Relaxed structures: C2/c ZnSiO3(010) on P63/mmc MoTe2(0001)

2 cells of ZnSiO3(010) on 9 of MoTe2(0001), with [101] along [5-4-10]; the film is strained by +1.6% and +0.6% in the plane and −1.1% along its normal. The learned potential PET-MAD placed the film on the substrate, for up to three pairs of terminations. DFT then relaxed up to 6 Å on each side of the interface, with the rest of the substrate held and the rest of the film rigid, and the same atoms of each slab alone.

The interface (36 Mo, 96 O, 32 Si, 72 Te and 32 Zn atoms), relaxed in r2SCAN+rVV10:
268
Lattice="-1.7729 9.2123 0 -10.6375 0 0 0 0 60.48" pbc="T T F"
Te -8.87 1.024 7.594
Te -5.324 1.024 7.594
Te -1.778 1.024 7.594
Te -10.642 4.094 7.594
Te -7.097 4.094 7.594
Te -3.551 4.094 7.594
Te -8.87 7.165 7.594
Te -5.324 7.165 7.594
Te -1.778 7.165 7.594
Mo -10.644 2.048 9.384
Mo -7.099 2.048 9.384
Mo -3.553 2.048 9.384
Mo -8.871 5.119 9.384
Mo -5.326 5.119 9.384
Mo -1.78 5.119 9.384
Mo -10.644 8.19 9.384
Mo -7.099 8.19 9.384
Mo -3.553 8.19 9.384
Te -8.87 1.024 11.178
Te -5.325 1.024 11.178
Te -1.779 1.024 11.178
Te -10.643 4.094 11.178
Te -7.097 4.094 11.178
Te -3.552 4.094 11.178
Te -8.87 7.165 11.178
Te -5.325 7.165 11.178
Te -1.779 7.165 11.178
Te -10.637 2.047 14.656
Te -7.092 2.047 14.656
Te -3.546 2.047 14.656
Te -8.865 5.118 14.656
Te -5.319 5.118 14.656
Te -1.773 5.118 14.656
Te -10.637 8.189 14.656
Te -7.092 8.189 14.656
Te -3.546 8.189 14.656
Mo -8.865 1.024 16.451
Mo -5.319 1.024 16.451
Mo -1.773 1.024 16.451
Mo -10.637 4.094 16.451
Mo -7.092 4.094 16.451
Mo -3.546 4.094 16.451
Mo -8.865 7.165 16.451
Mo -5.319 7.165 16.451
Mo -1.773 7.165 16.451
Te -10.637 2.047 18.246
Te -7.092 2.047 18.246
Te -3.546 2.047 18.246
Te -8.865 5.118 18.246
Te -5.319 5.118 18.246
Te -1.773 5.118 18.246
Te -10.637 8.189 18.246
Te -7.092 8.189 18.246
Te -3.546 8.189 18.246
Te -8.865 1.024 21.775
Te -5.319 1.024 21.775
Te -1.773 1.024 21.775
Te -10.637 4.094 21.775
Te -7.092 4.094 21.775
Te -3.546 4.094 21.775
Te -8.865 7.165 21.775
Te -5.319 7.165 21.775
Te -1.773 7.165 21.775
Mo -10.637 2.047 23.571
Mo -7.092 2.047 23.571
Mo -3.546 2.047 23.571
Mo -8.865 5.118 23.571
Mo -5.319 5.118 23.571
Mo -1.773 5.118 23.571
Mo -10.637 8.189 23.571
Mo -7.092 8.189 23.571
Mo -3.546 8.189 23.571
Te -8.865 1.024 25.366
Te -5.319 1.024 25.366
Te -1.773 1.024 25.366
Te -10.637 4.094 25.366
Te -7.092 4.094 25.366
Te -3.546 4.094 25.366
Te -8.865 7.165 25.366
Te -5.319 7.165 25.366
Te -1.773 7.165 25.366
Te -3.536 2.057 28.824
Te -8.849 5.123 28.839
Te -1.782 5.137 28.846
Te -10.639 8.187 28.84
Te -7.077 8.165 28.833
Te -7.088 2.044 28.858
Te -10.638 2.058 28.852
Te -5.314 5.112 28.858
Te -3.548 8.188 28.853
Mo -8.87 1 30.643
Mo -5.282 0.997 30.612
Mo -1.793 1.029 30.632
Mo -10.635 4.137 30.626
Mo -3.541 4.09 30.647
Mo -8.862 7.167 30.632
Mo -1.769 7.179 30.648
Mo -7.09 4.107 30.655
Mo -5.315 7.155 30.651
Te -7.057 2.008 32.363
Te -3.554 2.041 32.429
Te -10.65 2.092 32.372
Te -8.864 5.136 32.445
Te -1.771 5.139 32.44
Te -7.088 8.177 32.434
Te -3.547 8.198 32.447
Te -5.309 5.112 32.458
Te -10.626 8.181 32.45
O -10.184 0.775 35.175
O -4.948 0.819 35.191
Zn -6.352 1.983 35.167
Zn -0.836 2.071 35.178
O -2.237 3.24 35.185
O -7.671 3.251 35.176
Si -9.68 0.098 36.541
Si -4.381 0.12 36.527
Si -8.165 3.938 36.54
Si -2.818 3.926 36.525
O -8.246 5.562 36.547
O -2.921 5.552 36.515
O -11.369 7.687 36.549
O -6.053 7.706 36.513
Zn -9.807 6.625 36.701
Zn -4.487 6.629 36.668
O -4.34 3.389 36.946
O -8.158 0.641 36.964
O -2.86 0.656 36.953
O -9.687 3.396 36.965
O -0.178 0.604 37.647
O -7.022 3.435 37.641
O -5.487 0.597 37.675
O -1.717 3.443 37.676
Si -5.488 3.844 38.05
Si -7.019 0.191 38.079
Si -1.713 0.198 38.055
Si -10.824 3.85 38.082
O -10.801 5.481 38.14
O -5.475 5.479 38.108
Zn -7.142 6.628 38.119
Zn -1.833 6.626 38.121
O -8.812 7.771 38.137
O -3.501 7.775 38.112
O -5.147 3.117 39.446
O -7.374 0.923 39.467
O -2.054 0.923 39.452
O -10.466 3.117 39.469
Zn -4.488 6.626 39.544
Zn -3.601 2.02 39.643
O -8.251 5.522 39.615
O -2.933 5.527 39.616
Zn -9.805 6.627 39.563
O -11.36 7.73 39.617
O -6.042 7.724 39.617
Zn -8.92 2.02 39.653
Zn -6.261 2.02 40.838
Zn -0.942 2.02 40.838
O -9.91 0.882 41.013
O -4.592 0.882 41.013
O -7.927 3.159 41.013
O -2.608 3.159 41.013
Si -7.945 4.794 41.02
Si -2.627 4.794 41.02
Si -11.669 8.459 41.021
Si -6.35 8.459 41.021
O -6.479 5.289 41.546
O -1.16 5.289 41.546
O -7.819 7.965 41.542
O -2.5 7.965 41.542
O -9.137 5.288 42.033
O -3.819 5.288 42.033
O -10.479 7.966 42.037
O -5.161 7.966 42.037
O -7.253 0.881 42.566
O -1.934 0.881 42.566
O -10.586 3.159 42.566
O -5.267 3.159 42.566
Si -10.605 4.794 42.558
Si -5.286 4.794 42.558
Si -9.009 8.458 42.558
Si -3.691 8.458 42.558
Zn -8.921 2.019 42.74
Zn -3.602 2.019 42.74
Zn -6.261 2.019 43.924
Zn -0.943 2.019 43.924
O -10.91 5.505 43.977
O -5.591 5.505 43.977
O -8.702 7.747 43.976
O -3.384 7.747 43.976
O -10.023 0.899 44.107
O -4.704 0.899 44.107
O -7.815 3.141 44.108
O -2.497 3.141 44.108
Zn -7.146 6.626 44.159
Zn -1.827 6.626 44.159
Zn -9.806 6.626 45.343
Zn -4.488 6.626 45.343
Si -9.718 0.187 45.526
Si -4.4 0.187 45.526
Si -8.123 3.853 45.526
Si -2.804 3.853 45.526
O -8.137 5.488 45.518
O -2.819 5.488 45.518
O -11.473 7.765 45.518
O -6.154 7.765 45.518
O -9.592 3.359 46.048
O -4.273 3.359 46.048
O -8.252 0.683 46.052
O -2.933 0.683 46.052
O -5.591 0.682 46.538
O -0.273 0.682 46.538
O -6.934 3.36 46.542
O -1.615 3.36 46.542
Si -7.059 0.188 47.063
Si -1.74 0.188 47.063
Si -10.782 3.852 47.063
Si -5.463 3.852 47.063
O -10.799 5.487 47.071
O -5.48 5.487 47.071
O -8.813 7.765 47.071
O -3.494 7.765 47.071
Zn -7.148 6.625 47.245
Zn -1.829 6.625 47.245
Zn -9.808 6.626 48.439
Zn -4.489 6.626 48.439
O -7.363 0.921 48.465
O -2.044 0.921 48.465
Zn -8.919 2.02 48.518
Zn -3.6 2.02 48.518
O -10.477 3.118 48.464
O -5.158 3.118 48.464
O -8.263 5.529 48.626
O -2.944 5.529 48.626
O -11.351 7.724 48.626
O -6.032 7.724 48.626
O -9.907 0.876 49.954
O -4.588 0.876 49.954
Zn -6.26 2.021 49.972
Zn -0.942 2.021 49.972
O -7.932 3.166 49.953
O -2.613 3.166 49.953
Si -7.922 4.798 50.02
Si -2.603 4.798 50.02
Si -11.69 8.455 50.021
Si -6.371 8.455 50.021
O -6.395 5.208 50.439
O -1.077 5.208 50.439
O -7.898 8.043 50.442
O -2.579 8.043 50.442
O -9.065 5.255 51.127
O -3.747 5.255 51.127
O -10.546 8 51.127
O -5.228 8 51.127
Zn -8.919 2.022 51.387
Zn -3.601 2.022 51.387
O -7.354 0.945 51.555
O -2.035 0.945 51.555
O -10.485 3.096 51.556
O -5.166 3.096 51.556
Si -10.589 4.722 51.568
Si -5.27 4.722 51.568
Si -9.023 8.532 51.569
Si -3.704 8.532 51.569
Zn -7.148 6.628 52.806
Zn -1.829 6.628 52.806
O -11.124 5.425 52.913
O -5.805 5.425 52.913
O -8.491 7.832 52.917
O -3.173 7.832 52.917

The strained slab of C2/c ZnSiO3(010) alone (96 O, 32 Si and 32 Zn atoms), relaxed in r2SCAN+rVV10:
160
Lattice="-1.7729 9.2123 0 -10.6375 0 0 0 0 32" pbc="T T F"
O -10.241 0.817 7.123
O -4.922 0.817 7.124
O -7.599 3.223 7.123
O -2.281 3.223 7.123
Zn -6.26 2.02 7.231
Zn -0.942 2.02 7.231
Si -9.7 0.117 8.47
Si -4.381 0.117 8.47
Si -8.14 3.923 8.47
Si -2.821 3.923 8.47
O -8.242 5.548 8.484
O -2.923 5.548 8.484
O -11.37 7.705 8.484
O -6.052 7.704 8.484
Zn -9.806 6.626 8.653
Zn -4.487 6.626 8.653
O -8.179 0.651 8.913
O -2.86 0.651 8.913
O -9.661 3.388 8.913
O -4.342 3.388 8.913
O -5.505 0.606 9.601
O -0.187 0.606 9.601
O -7.015 3.434 9.6
O -1.696 3.434 9.6
Si -7.034 0.194 10.02
Si -1.715 0.194 10.019
Si -10.805 3.845 10.019
Si -5.486 3.845 10.019
O -10.795 5.479 10.082
O -5.476 5.479 10.083
Zn -7.147 6.626 10.068
Zn -1.828 6.626 10.068
O -8.818 7.773 10.083
O -3.499 7.773 10.083
O -7.375 0.923 11.414
O -2.056 0.923 11.414
O -10.465 3.116 11.414
O -5.146 3.116 11.414
Zn -9.806 6.626 11.516
Zn -4.487 6.626 11.516
Zn -8.92 2.02 11.607
Zn -3.601 2.02 11.607
O -8.25 5.525 11.574
O -2.932 5.525 11.574
O -11.362 7.725 11.575
O -6.043 7.725 11.575
Zn -6.261 2.019 12.795
Zn -0.942 2.019 12.795
O -9.911 0.881 12.971
O -4.592 0.881 12.971
O -7.928 3.158 12.971
O -2.609 3.158 12.971
Si -7.946 4.793 12.979
Si -2.627 4.793 12.979
Si -11.669 8.458 12.979
Si -6.351 8.458 12.979
O -6.479 5.288 13.504
O -1.161 5.288 13.504
O -7.819 7.964 13.5
O -2.501 7.964 13.5
O -9.138 5.288 13.991
O -3.819 5.288 13.991
O -10.48 7.965 13.995
O -5.161 7.965 13.995
O -7.253 0.88 14.524
O -1.935 0.88 14.524
O -10.587 3.158 14.524
O -5.268 3.158 14.524
Si -10.605 4.793 14.516
Si -5.287 4.793 14.516
Si -9.01 8.457 14.515
Si -3.691 8.457 14.515
Zn -8.921 2.018 14.698
Zn -3.603 2.018 14.698
Zn -6.262 2.018 15.882
Zn -0.943 2.018 15.882
O -10.911 5.504 15.935
O -5.592 5.504 15.935
O -8.703 7.746 15.934
O -3.384 7.746 15.934
O -10.024 0.898 16.065
O -4.705 0.898 16.065
O -7.816 3.14 16.066
O -2.497 3.14 16.066
Zn -7.147 6.625 16.117
Zn -1.828 6.625 16.117
Zn -9.807 6.625 17.301
Zn -4.488 6.625 17.301
Si -9.719 0.186 17.484
Si -4.4 0.186 17.484
Si -8.124 3.852 17.484
Si -2.805 3.852 17.484
O -8.138 5.487 17.476
O -2.819 5.487 17.476
O -11.474 7.764 17.476
O -6.155 7.764 17.476
O -8.252 0.682 18.01
O -2.933 0.682 18.01
O -9.592 3.358 18.006
O -4.274 3.358 18.006
O -5.592 0.681 18.496
O -0.273 0.681 18.496
O -6.934 3.359 18.5
O -1.615 3.359 18.5
Si -7.059 0.187 19.021
Si -1.741 0.187 19.021
Si -10.783 3.851 19.021
Si -5.464 3.851 19.021
O -10.799 5.486 19.029
O -5.48 5.486 19.029
O -8.814 7.764 19.029
O -3.495 7.764 19.029
Zn -7.148 6.624 19.203
Zn -1.83 6.624 19.203
O -7.364 0.92 20.423
O -2.045 0.92 20.423
O -10.477 3.117 20.422
O -5.159 3.117 20.422
Zn -9.808 6.625 20.397
Zn -4.489 6.625 20.397
Zn -8.919 2.019 20.476
Zn -3.6 2.019 20.476
O -8.263 5.529 20.584
O -2.945 5.529 20.584
O -11.352 7.723 20.584
O -6.033 7.723 20.584
O -9.908 0.875 21.912
O -4.589 0.875 21.912
Zn -6.261 2.02 21.93
Zn -0.942 2.02 21.93
O -7.932 3.165 21.911
O -2.614 3.165 21.911
Si -7.923 4.797 21.978
Si -2.604 4.797 21.978
Si -11.691 8.454 21.979
Si -6.372 8.454 21.979
O -6.396 5.208 22.397
O -1.077 5.208 22.397
O -7.898 8.042 22.399
O -2.579 8.042 22.399
O -9.066 5.254 23.085
O -3.747 5.254 23.085
O -10.547 7.999 23.085
O -5.228 7.999 23.085
Zn -8.92 2.021 23.345
Zn -3.601 2.021 23.345
O -7.354 0.944 23.513
O -2.036 0.944 23.513
O -10.485 3.096 23.513
O -5.167 3.096 23.513
Si -10.589 4.721 23.526
Si -5.271 4.721 23.526
Si -9.024 8.531 23.527
Si -3.705 8.531 23.527
Zn -7.148 6.627 24.764
Zn -1.83 6.627 24.764
O -11.124 5.424 24.871
O -5.806 5.424 24.871
O -8.492 7.831 24.875
O -3.173 7.831 24.875
